Relaxed crystal structures

Pm2RhSi3 (P6/mmm), relaxed in r2SCAN:
{"group": "P6/mmm", "cell": {"a": 8.201, "c": 4.187}, "sites": [["Pm", "1a", 0, 0, 0], ["Pm", "3f", 0.5, 0, 0], ["Rh", "2d", "1/3", "2/3", 0.5], ["Si", "6m", 0.1672, 0.3344, 0.5]]}

La2RhGe3 (P6/mmm), relaxed in r2SCAN:
{"group": "P6/mmm", "cell": {"a": 8.558, "c": 4.329}, "sites": [["La", "1a", 0, 0, 0], ["La", "3f", 0.5, 0, 0], ["Rh", "2d", "1/3", "2/3", 0.5], ["Ge", "6m", 0.1686, 0.3372, 0.5]]}

Pr2IrSi3 (P6/mmm), relaxed in r2SCAN:
{"group": "P6/mmm", "cell": {"a": 8.236, "c": 4.321}, "sites": [["Pr", "1a", 0, 0, 0], ["Pr", "3f", 0.5, 0, 0], ["Ir", "2d", "1/3", "2/3", 0.5], ["Si", "6m", 0.1676, 0.3352, 0.5]]}

Tb2PtGe3 (P6/mmm), relaxed in r2SCAN:
{"group": "P6/mmm", "cell": {"a": 8.363, "c": 4.097}, "sites": [["Tb", "1a", 0, 0, 0], ["Tb", "3f", 0.5, 0, 0], ["Pt", "2d", "1/3", "2/3", 0.5], ["Ge", "6m", 0.1672, 0.3344, 0.5]]}

La2PtGe3 (P6/mmm), relaxed in r2SCAN:
{"group": "P6/mmm", "cell": {"a": 8.554, "c": 4.391}, "sites": [["La", "1a", 0, 0, 0], ["La", "3f", 0.5, 0, 0], ["Pt", "2d", "1/3", "2/3", 0.5], ["Ge", "6m", 0.1677, 0.3354, 0.5]]}

La2PtGe3 (P-3m1), relaxed in r2SCAN:
{"group": "P-3m1", "cell": {"a": 8.538, "c": 4.414}, "sites": [["La", "1a", 0, 0, 0], ["La", "3e", 0.5, 0, 0], ["Pt", "2d", "1/3", "2/3", 0.4691], ["Ge", "6i", 0.1677, 0.3354, 0.5453]]}

La2RhSi3 (P6/mmm), relaxed in r2SCAN:
{"group": "P6/mmm", "cell": {"a": 8.295, "c": 4.369}, "sites": [["La", "1a", 0, 0, 0], ["La", "3f", 0.5, 0, 0], ["Rh", "2d", "1/3", "2/3", 0.5], ["Si", "6m", 0.1667, 0.3334, 0.5]]}

La2IrGe3 (P6/mmm), relaxed in r2SCAN:
{"group": "P6/mmm", "cell": {"a": 8.548, "c": 4.355}, "sites": [["La", "1a", 0, 0, 0], ["La", "3f", 0.5, 0, 0], ["Ir", "2d", "1/3", "2/3", 0.5], ["Ge", "6m", 0.1688, 0.3376, 0.5]]}
